Relaxed structures: amorphous Y45Nb29Zr26 oxide

A learned potential made each cell by melting and quenching, and DFT then relaxed it at 0 K.

A cell of the glass, with its volume free (Nb10O67Y16Zr9), relaxed in r2SCAN+rVV10:
102
Lattice="11.1186 0 0 0 11.1186 0 0 0 11.1186" pbc="T T T"
O 9.2 3.656 0.039
Nb 8.099 9.826 0.246
O 4.318 3.895 0.279
O 8.101 7.73 0.329
O 0.098 7.898 0.316
O 6.466 2.305 0.416
O 0.727 10.62 0.393
O 4.276 0.383 0.51
O 6.517 5.281 0.499
O 2.204 2.147 0.811
Nb 0.524 1.278 0.886
O 8.297 0.448 1.007
O 0.494 4.066 0.995
O 9.291 5.687 1.215
Zr 2.536 4.402 1.406
Nb 9.825 7.499 1.381
O 2.734 8.725 1.381
Zr 6.055 0.483 1.474
O 4.094 6.045 1.458
Y 6.288 7.227 1.692
O 6.565 9.529 1.709
Nb 6.243 3.769 1.769
O 9.465 9.416 1.858
Nb 9.927 3.902 1.981
O 10.252 1.983 2.146
O 1.733 6.012 2.397
Y 0.816 9.434 2.414
Nb 3.159 7.387 2.547
O 5.321 2.275 2.634
O 7.945 3.678 2.557
O 1.141 0.438 2.736
Y 3.16 1.309 2.73
O 2.94 3.558 3.058
O 10.615 7.395 3.08
O 4.854 7.998 3.153
O 4.809 11.044 3.246
O 5.719 4.825 3.277
O 7.797 7.07 3.356
O 7.181 0.716 3.467
Y 9.385 0.256 3.625
O 10.304 4.656 3.611
O 2.036 8.252 3.969
Y 6.107 9.535 4.101
O 10.681 9.646 4.397
Y 0.909 5.95 4.499
O 3.422 6.277 4.521
Zr 9.117 8.095 4.529
Nb 5.836 1.462 4.583
Y 7.473 5.156 4.73
O 8.132 9.767 4.73
O 3.939 1.805 4.821
Y 4.031 4.195 5.037
O 9.71 1.323 5.376
O 6.459 2.99 5.47
O 1.845 4.287 5.633
O 10.416 7.032 5.742
Nb 3.504 7.828 5.682
O 5.37 8.252 5.758
O 5.735 0.136 5.944
O 2.84 9.647 6.022
O 5.815 5.352 6.25
O 7.92 7.269 6.168
Y 0.623 9.081 6.213
O 1.777 7.175 6.365
Y 3.419 0.562 6.678
O 1.478 1.528 6.665
O 8.441 4.659 6.701
O 3.749 3.125 7.093
Zr 10.322 1.216 7.189
Nb 1.839 3.322 7.315
Zr 9.399 6.296 7.463
O 3.922 7.111 7.482
Zr 6.116 7.247 7.479
Zr 6.54 3.852 7.628
O 0.064 10.544 7.698
O 10.896 3.011 7.859
O 1.244 5.057 8.144
Y 6.537 11.08 8.113
O 8.543 0.964 8.196
O 0.064 7.759 8.205
Zr 1.964 6.914 8.43
O 5.869 8.984 8.405
O 5.967 2.121 8.54
O 4.164 0.146 8.699
O 7.75 6.662 8.678
O 5.425 5.243 8.882
O 7.747 3.897 9.208
O 2.21 2.882 9.254
O 10.004 5.627 9.36
O 2.377 8.725 9.366
Y 0.266 9.471 9.631
Y 0.158 3.872 9.817
Y 4.121 2.024 9.985
O 9.217 9.811 9.951
Y 4.271 9.542 10.133
Y 8.274 1.913 10.213
O 2.767 5.859 10.186
O 10.695 1.68 10.441
Zr 8.296 5.452 10.36
O 6.6 10.723 10.434
Nb 4.587 5.718 10.503
O 5.157 7.499 10.734

A cell of the glass, with its volume free (Nb10O67Y16Zr9), relaxed in r2SCAN+rVV10:
102
Lattice="11.0694 0 0 0 11.0694 0 0 0 11.0694" pbc="T T T"
O 6.679 10.799 0.025
Zr 1.72 6.61 0.288
Zr 10.647 8.999 0.262
O 9.126 10.429 0.3
O 6.197 8.284 0.519
Zr 2.947 2.89 0.644
O 0.655 10.718 0.633
O 3.122 0.889 0.895
Nb 6.521 4.414 0.863
O 3.71 6.839 0.918
O 8.812 7.997 0.936
O 4.614 4.1 0.959
O 8.418 5.383 0.958
O 0.786 2.773 1.127
Nb 7.491 9.605 1.232
Nb 4.504 8.458 1.535
Y 10.268 1.022 1.568
O 7.041 2.837 1.598
O 0.573 7.935 1.593
O 2.847 9.433 1.879
O 6.296 5.625 2.324
O 1.665 5.706 2.29
O 5.373 10.164 2.386
O 8.078 10.916 2.534
O 2.649 3.453 2.655
Nb 0.726 3.965 2.687
Zr 8.302 6.481 2.702
Y 3.967 5.471 2.84
O 10.139 2.689 2.956
O 7.344 8.391 3.043
O 10.329 5.272 3.083
Y 6.501 1.251 3.153
O 4.497 7.676 3.28
Zr 3.492 10.814 3.287
O 10.35 10.546 3.401
O 4.433 1.463 3.594
Y 0.592 7.371 3.605
O 1.739 0.769 3.908
O 9.542 7.655 4.069
Zr 8.578 9.637 4.282
O 7.999 5.274 4.379
O 0.854 3.586 4.549
Zr 9.37 3.573 4.536
O 4.35 4.207 4.529
O 7.549 2.619 4.653
O 1.21 9.198 4.811
Y 2.977 2.582 4.894
Nb 0.433 10.794 4.911
O 6.987 10.843 4.892
O 1.794 6.252 5.064
O 3.883 10.111 5.1
Y 5.568 8.627 5.177
Y 6.143 4.404 5.556
O 5.609 6.578 5.824
O 9.946 2.041 5.917
O 9.72 10.465 5.906
O 10.132 4.838 5.982
O 7.8 8.562 5.96
Nb 0.977 5.024 6.115
Y 8.779 6.602 6.069
Y 7.829 1.124 6.418
O 1.117 0.632 6.59
O 2.268 3.824 6.655
O 3.879 1.7 6.815
O 6.421 2.684 7.125
O 10.438 7.593 7.119
O 7.379 5.327 7.229
Y 3.288 10.493 7.273
O 4.905 8.776 7.52
O 1.756 8.818 7.608
Nb 10.812 1.562 7.665
Y 9.049 9.307 7.787
O 0.878 5.686 7.881
O 4.803 4.511 8.045
Y 5.606 6.603 7.951
O 8.891 2.349 8.208
O 7.494 10.777 8.21
Nb 4.875 2.169 8.375
Nb 0.827 7.625 8.523
Zr 7.54 3.887 8.616
O 10.207 0.132 8.652
O 4.884 0.35 8.718
O 0.599 2.844 8.678
Y 2.705 4.548 8.731
O 7.449 7.785 8.963
O 9.193 4.964 9.206
O 2.245 0.041 9.258
O 2.496 6.678 9.359
Y 5.885 9.557 9.373
O 10.069 8.271 9.484
O 6.458 2.523 9.717
O 3.564 2.695 9.693
Y 8.191 0.965 9.953
O 6.769 5.273 10.116
Zr 8.65 6.593 10.256
O 1.368 8.605 10.333
Y 10.732 3.909 10.392
O 10.854 6.218 10.726
O 4.034 9.385 10.697
O 1.922 4.526 10.831
Nb 2.457 10.461 10.903
O 9.476 2.277 11.051

A cell of the glass, with its volume free (Nb10O64Y14Zr9), relaxed in r2SCAN+rVV10:
97
Lattice="10.9427 0 0 0 10.9427 0 0 0 10.9427" pbc="T T T"
O 8.079 6.648 0.024
Zr 4.963 10.09 0.043
O 0.793 5.894 0.25
Nb 2.041 7.322 0.333
Y 6.484 2.01 0.402
O 9.237 10.063 0.41
O 8.792 1.661 0.527
O 3.835 8.371 0.521
Y 3.934 4.586 0.799
O 0.708 0.815 0.965
O 9.496 4.229 1.301
O 5.71 5.899 1.329
O 2.205 3.383 1.368
O 0.778 8.395 1.427
Y 8.313 8.435 1.397
O 6.176 8.742 1.365
O 5.298 0.536 1.513
Zr 7.649 5.138 1.676
O 3.119 6.445 1.831
Nb 4.815 7.487 2.052
O 7.211 3.018 2.234
Y 0.474 4.676 2.245
Y 10.031 0.569 2.396
O 8.752 6.667 2.538
O 4.135 9.054 3.126
O 4.277 3.959 3.289
O 9.25 9.318 3.308
O 0.777 6.491 3.435
O 0.778 10.409 3.386
O 10.411 2.523 3.498
Zr 0.24 8.494 3.536
Y 5.042 0.033 3.586
O 3.193 1.197 3.716
O 7.244 4.953 3.727
O 5.166 6.905 3.868
O 8.424 0.892 3.995
Zr 8.259 3.086 3.973
Nb 3.065 2.961 4.279
O 1.564 4.242 4.275
O 9.732 4.618 4.524
Y 8.596 6.506 4.698
O 1.892 8.383 4.908
Zr 3.955 8.203 5.022
O 6.518 10.327 5.05
Y 5.419 4.9 5.179
Y 1.803 10.806 5.235
Nb 8.482 10.417 5.3
Nb 10.94 3.217 5.404
O 1.397 1.981 5.546
O 6.888 2.991 5.481
Zr 1.339 6.144 5.451
O 10.535 7.348 5.526
O 3.942 10.222 5.514
O 3.988 3.093 5.846
O 3.364 6.317 5.776
O 8.146 8.512 5.828
O 10.383 10.044 5.817
O 6.897 6.219 6.067
O 9.385 2.554 6.176
O 0.61 4.527 6.671
O 5.157 8.186 6.742
O 8.066 0.421 6.893
Y 5.527 10.604 7.135
Zr 0.024 8.519 7.249
Nb 7.654 2.597 7.281
Nb 7.063 7.711 7.288
O 1.732 9.686 7.283
O 1.321 6.878 7.586
O 3.551 0.924 7.729
O 4.54 4.817 7.685
O 5.993 1.847 7.837
O 7.431 4.271 7.934
O 8.729 6.967 8.079
Y 3.925 6.807 8.169
O 7.085 9.366 8.205
Zr 4.22 3.01 8.298
Nb 2.689 10.55 8.692
O 6.246 6.654 8.802
O 10.126 9.394 8.796
O 8.706 2.114 8.915
O 4.329 9.511 8.935
Y 0.967 4.927 9.018
O 2.391 3.198 9.087
Y 8.453 10.792 9.23
O 1.148 0.541 9.315
O 9.67 4.83 9.306
Nb 7.925 5.726 9.339
O 1.831 8.569 9.839
O 3.055 5.976 10.034
O 6.482 0.139 10.133
O 4.741 3.04 10.36
O 0.262 3.1 10.386
O 3.286 0.293 10.591
Nb 9.375 3.18 10.552
O 7.477 4.112 10.63
Y 0.33 9.932 10.721
Zr 1.947 1.931 10.866

A cell of the glass, with its volume free (Nb10O67Y16Zr9), relaxed in r2SCAN+rVV10:
102
Lattice="10.8718 0 0 0 10.8718 0 0 0 10.8718" pbc="T T T"
Nb 5.891 0.058 0.123
Zr 9.618 10.297 0.073
O 10.278 8.29 0.172
O 9.7 1.467 0.336
O 4.005 0.5 0.362
O 3.975 3.903 0.418
O 1.285 6.577 0.383
O 4.514 6.976 0.555
O 7.649 7.488 0.758
O 2.498 9.004 1.011
O 7.691 10.695 1.023
O 5.619 9.185 1.135
Nb 7.951 5.505 1.154
Y 2.749 2.403 1.333
O 6.753 3.842 1.323
O 1.268 0.449 1.449
O 0.816 3.357 1.395
O 9.246 3.965 1.446
O 5.839 1.367 1.864
Y 8.04 2.075 1.887
Y 0.422 7.814 2.15
Zr 4.096 8.079 2.197
O 9.847 9.731 2.165
Y 7.519 8.906 2.419
O 9.621 6.398 2.521
O 7.071 5.921 2.775
Zr 10.768 4.499 2.869
Nb 0.22 0.209 2.992
O 1.351 5.944 3.024
O 4.008 6.048 3.016
Y 5.399 4.369 3.072
O 3.891 2.576 3.255
O 3.975 10.422 3.402
O 9.575 1.229 3.456
Nb 5.218 0.968 3.635
O 5.569 8.179 3.573
O 2.719 8.036 3.867
O 6.627 10.58 3.928
O 1.73 0.89 4.017
O 0.686 9.502 3.952
O 6.944 2.345 4.214
O 1.039 3.395 4.324
O 9.405 4.331 4.298
Nb 2.657 6.096 4.458
O 7.938 8.545 4.558
Y 8.301 6.228 4.702
Zr 2.513 9.98 4.925
Zr 2.651 2.464 5.115
O 3.586 4.495 5.132
O 6.299 4.731 5.114
Y 8.265 0.558 5.257
Nb 6.14 8.721 5.307
O 4.589 1.441 5.416
O 0.973 5.793 5.539
Nb 7.319 3.397 6.065
O 9.552 7.438 6.147
O 9.044 2.428 6.233
Y 10.655 3.941 6.225
O 3.305 6.88 6.194
O 6.348 7.143 6.196
O 4.328 9.416 6.188
O 2.35 0.636 6.417
O 8.537 4.869 6.537
O 1.619 8.955 6.577
O 6.867 10.022 6.573
O 9.671 10.742 6.782
O 1.875 3.197 6.918
Y 4.873 5.429 6.86
Zr 0.456 7.209 6.876
O 6.851 1.687 6.956
Y 5.031 0.444 7.413
Y 8.564 8.902 7.566
O 6.453 4.12 7.763
Zr 3.344 8.246 7.783
Y 0.716 10.777 7.78
O 10.549 5.747 8.156
Y 8.608 1.539 8.463
O 10.556 8.387 8.48
O 4.183 2.032 8.61
O 10.84 2.094 8.582
O 3.772 4.479 8.591
Y 8.272 5.439 8.633
Nb 2.494 2.954 8.7
O 1.893 7.108 8.713
O 4.676 7.064 8.702
O 7.534 7.508 8.815
O 2.961 9.955 8.925
O 8.621 10.365 9.276
O 8.699 3.449 9.519
O 5.708 9.785 9.473
O 1.439 4.197 9.733
Nb 0.059 6.953 9.868
O 6.633 1.493 9.988
Y 5.693 3.516 9.958
O 0.586 10.411 9.965
O 2.064 1.667 10.132
Zr 6.121 7.706 10.243
Y 3.106 5.769 10.273
Zr 10.539 3.216 10.449
O 6.736 5.529 10.366
O 9.566 5.746 10.535
Nb 2.331 10.47 10.693

A cell of the glass, with its volume free (Nb10O67Y16Zr9), relaxed in r2SCAN+rVV10:
102
Lattice="11.2667 0 0 0 11.2667 0 0 0 11.2667" pbc="T T T"
O 1.632 4.506 0.189
Y 4.986 4.654 0.304
O 7.941 8.576 0.452
O 4.496 2.512 0.559
O 7.497 0.209 0.811
O 2.543 7.571 0.902
O 4.87 0.007 0.987
Y 9.209 1.837 1.045
O 7.147 3.171 1.012
O 6.584 6.062 0.993
Nb 3.299 1.063 1.124
Zr 6.401 9.788 1.122
Nb 1.754 5.786 1.434
Y 9.097 6.328 1.518
O 0.058 6.799 1.459
Y 0.989 8.956 1.543
O 10.28 10.117 1.832
O 2.088 10.921 1.797
O 3.649 5.447 1.856
O 11.14 1.982 2.1
O 9.24 4.005 2.347
O 2.843 2.018 2.666
O 5.775 8.827 2.749
Nb 7.321 3.743 2.848
Y 5.732 6.59 3.045
O 5.528 4.256 3.082
O 1.378 4.918 3.102
O 9.156 7.94 3.087
Zr 1.008 0.793 3.204
O 7.754 5.667 3.415
O 7.407 2.155 3.739
Y 10.955 3.719 3.707
Nb 9.65 9.795 3.666
O 0.749 9.037 3.751
Y 3.374 4.201 3.868
O 8.022 10.61 3.949
O 4.058 6.302 4.399
O 10.758 11.265 4.402
O 1.017 2.262 4.566
O 5.404 0.363 4.669
O 2.349 11.2 4.765
Zr 8.795 6.903 4.88
Y 5.676 9.395 4.948
O 10.021 5.26 5.098
O 6.762 7.435 5.076
O 3.491 8.855 5.11
O 9.765 8.828 5.343
O 9.287 2.49 5.352
O 4.003 2.732 5.38
Nb 1.659 9.238 5.366
Nb 3.816 0.919 5.526
Zr 7.488 0.962 5.562
O 2.504 4.962 6.053
Zr 3.542 6.84 6.178
O 1.585 7.597 6.202
Y 0.022 1.129 6.323
O 7.616 4.791 6.311
Nb 9.298 3.968 6.442
O 6.97 10.348 6.512
O 0.074 3.519 6.631
O 6.584 2.149 6.816
O 8.679 7.132 6.875
O 9.167 0.495 6.975
O 2.124 1.606 6.987
O 4.992 5.481 6.967
O 0.953 10.152 6.985
O 5.01 8.139 7.107
O 4.293 11.239 7.07
Nb 1.961 3.578 7.185
Zr 6.669 6.763 7.196
Y 8.896 9.318 7.35
Zr 5.674 3.742 7.822
O 3.846 3.086 8.116
O 9.057 3.198 8.191
Y 5.797 10.03 8.408
O 11.113 1.446 8.572
O 7.173 8.258 8.635
Y 3.239 0.921 8.818
O 1.47 4.039 8.842
O 6.949 5.556 8.804
O 10.427 9.027 8.812
Nb 1.082 9.174 8.847
Nb 9.254 1.128 8.928
O 1.845 7.541 8.947
O 2.875 9.989 9.2
O 8.307 10.701 9.17
O 5.296 0.589 9.538
O 5.999 3.427 9.833
Y 8.233 4.18 10.03
O 7.988 1.911 10.131
O 4.881 6.394 10.227
Y 3.54 8.025 10.333
Y 0.582 2.797 10.419
Zr 6.874 7.157 10.401
O 10.146 0.651 10.684
O 8.701 6.235 10.686
O 5.537 9 10.694
O 0.679 9.481 10.716
O 2.276 1.358 10.817
Y 9.628 9.81 10.829
Zr 6.15 1.542 11.035
O 9.983 3.457 11.057

A cell of the glass, with its volume free (Nb10O67Y16Zr9), relaxed in r2SCAN+rVV10:
102
Lattice="11.185 0 0 0 11.185 0 0 0 11.185" pbc="T T T"
Y 1.179 6.341 0.169
O 1.792 9.81 0.168
Y 6.788 8.632 0.42
Nb 5.528 5.58 0.538
Nb 5.087 1.911 0.58
Zr 8.797 0.77 0.874
O 6.948 1.808 0.893
O 3.772 0.244 1.126
Zr 9.291 6.76 1.191
O 11 7.776 1.164
Nb 3.326 9.284 1.206
O 3.847 5.059 1.251
O 10.568 10.795 1.272
O 2.63 7.53 1.381
O 0.965 4.566 1.531
O 7.588 10.366 1.499
O 6.997 4.825 1.782
O 5.475 7.035 1.758
Zr 2.647 3.503 1.975
O 9.887 1.986 2.102
O 4.489 2.394 2.323
O 7.883 7.761 2.359
O 1.691 1.771 2.647
O 4.293 9.426 2.835
O 1.705 10.144 2.949
Zr 0.085 0.471 3.019
Y 10.672 3.814 3.001
O 9.461 5.668 2.966
Y 3.614 6.467 3.09
Y 3.656 0.502 3.337
Zr 7.069 6.07 3.477
Y 7.764 9.658 3.601
O 2.854 4.506 3.689
O 9.337 11.099 3.847
O 5.302 5.497 4.133
O 0.16 7.94 4.276
O 5.904 10.927 4.372
O 10.906 2.157 4.565
O 2.879 7.909 4.66
O 6.392 7.935 4.72
Nb 1.381 9.198 4.675
O 0.295 10.799 4.95
O 0.044 4.657 5.039
O 4.532 1.801 5.06
O 7.979 5.19 5.089
Y 4.606 9.127 5.108
Y 9.989 6.455 5.2
O 8.718 8.23 5.308
O 3.022 10.628 5.277
Y 4.299 4.03 5.41
O 7.899 1.471 5.455
Zr 9.851 0.783 5.694
Nb 6.144 1.01 5.813
O 2.291 2.991 5.822
Nb 0.525 3.261 6.243
O 6.207 3.094 6.596
Nb 7.3 8.231 6.587
O 7.129 10.187 6.649
Y 2.835 1.019 6.758
O 1.153 8.984 6.791
Zr 8.165 4.118 6.872
O 0.604 1.391 6.999
O 9.693 2.759 6.967
O 4.035 5.371 7.105
O 5.222 8.555 7.149
O 5.056 0.566 7.35
O 9.424 5.68 7.258
O 9.645 11.016 7.467
O 6.782 6.65 7.656
O 0.912 4.041 7.954
O 8.646 8.52 7.973
Zr 4.685 6.787 8.171
O 3.524 2.73 8.328
O 7.406 1.002 8.536
Nb 1.535 9.166 8.557
Nb 8.132 10.484 8.57
O 2.73 10.848 8.591
Y 5.782 2.557 8.701
O 3.211 8.26 8.731
O 7.627 4.131 8.846
Y 10.407 1.424 8.909
Y 4.788 10.073 8.909
Y 8.676 6.603 9.134
Nb 2.191 3.587 9.318
O 0.401 10.587 9.432
O 6.777 9.49 9.522
O 0.514 7.94 9.653
O 2.413 5.281 9.913
O 0.978 2.238 9.952
O 4.89 0.912 10.122
O 5.017 6.363 10.098
O 9.171 10.818 10.185
Y 2.328 0.627 10.598
O 9.242 2.175 10.616
O 5.685 3.616 10.801
O 8.996 8.258 10.846
O 9.862 5.426 10.944
Y 8.068 3.876 11.044
O 7.382 6.326 11.003
Zr 10.727 9.389 10.984
O 4.623 9.169 11.065
O 3.164 2.724 11.17
